Relaxed point defects in Te7Sr10Sb2 (I-4m2)

Each is one defect in a periodic cell, named by the atoms that it adds and removes. Nearby atoms may have rearranged, and its site needn't be the most stable one. Unless it was free, the lattice is the bulk crystal's, which may come from another functional.

One Te vacancy (Sb10Sr50Te34), relaxed in r2SCAN+rVV10:
94
Lattice="-4.7072 9.4144 0 9.4144 4.7072 0 -2.3536 -2.3536 -32.3241" pbc="T T T"
Te 0 -0.001 -29.009
Sr -2.353 2.354 -28.98
Sr 2.354 2.352 -28.986
Te -4.707 4.708 -29.009
Te 0.001 4.707 -29.008
Te 4.706 4.708 -29.009
Sr -2.352 7.061 -28.986
Sr 2.353 7.062 -28.986
Te 0 9.415 -29.023
Sr 2.352 11.768 -28.986
Sr 0 0 -25.692
Sr -4.707 4.708 -25.692
Sr 0.001 4.707 -25.69
Sr 4.707 4.708 -25.692
Sr 0 9.415 -25.699
Te -2.353 2.354 -25.618
Te 2.354 2.354 -25.621
Te -2.353 7.06 -25.621
Te 2.353 7.062 -25.621
Te 2.353 11.768 -25.622
Te 0.002 0.002 -22.405
Te -4.706 4.705 -22.404
Te 0 4.707 -22.397
Te 4.705 4.71 -22.404
Te -0.002 9.413 -22.408
Sr -2.352 2.352 -22.2
Sr 2.355 2.354 -22.202
Sr -2.355 7.06 -22.202
Sr 2.352 7.063 -22.202
Sr 2.353 11.768 -22.201
Sr -0.003 0.003 -19.21
Sr 0 4.707 -19.201
Sr 4.71 4.715 -19.21
Sr 0.002 9.411 -19.212
Sr 4.704 9.407 -19.209
Sb 2.353 11.768 -18.583
Sb -2.351 2.343 -18.526
Sb 2.359 2.354 -18.542
Sb -2.359 7.06 -18.542
Sb 2.351 7.072 -18.526
Sr 7.062 4.642 -16.122
Sr -2.364 4.702 -16.145
Sr 2.364 4.712 -16.144
Sr -2.353 9.414 -16.143
Sr 2.352 9.48 -16.122
Sb 0 4.707 -13.757
Sb -0.006 -0.016 -13.725
Sb 4.715 4.692 -13.722
Sb 0.006 9.431 -13.724
Sb 4.7 9.43 -13.722
Sr -2.356 2.351 -13.096
Sr 2.347 2.352 -13.085
Sr -2.347 7.062 -13.085
Sr 2.355 7.063 -13.095
Sr 2.353 11.768 -12.879
Sr -0.031 -0.023 -10.128
Sr 0 4.707 -10.121
Sr 4.726 4.677 -10.128
Sr 0.03 9.437 -10.128
Sr 4.688 9.444 -10.128
Te 2.347 2.338 -9.909
Te -2.347 7.076 -9.909
Te 2.369 7.056 -9.915
Te 7.045 7.065 -9.916
Sr 2.353 11.768 -6.783
Te -0.01 -0.007 -6.735
Te 0 4.707 -6.711
Te 4.714 4.697 -6.736
Te 0.01 9.421 -6.735
Te 4.701 9.424 -6.736
Sr 2.35 2.35 -6.642
Sr -2.35 7.064 -6.642
Sr 2.357 7.057 -6.645
Sr 7.057 7.064 -6.645
Sr -0.007 -0.004 -3.372
Sr 0 4.707 -3.357
Sr 4.711 4.7 -3.372
Sr 0.007 9.418 -3.371
Sr 4.704 9.421 -3.372
Te 2.353 11.768 -3.408
Te 2.351 2.349 -3.338
Te -2.352 7.065 -3.337
Te 2.358 7.058 -3.339
Te 7.056 7.063 -3.339
Te -0.002 -0.001 -0.019
Sr 2.353 2.352 -0.012
Te 0 4.707 -0.009
Te 4.708 4.705 -0.02
Sr -2.353 7.063 -0.012
Sr 2.355 7.06 -0.012
Sr 7.059 7.061 -0.012
Te 0.002 9.415 -0.019
Te 4.707 9.417 -0.02
Sr 2.354 11.768 -0.042
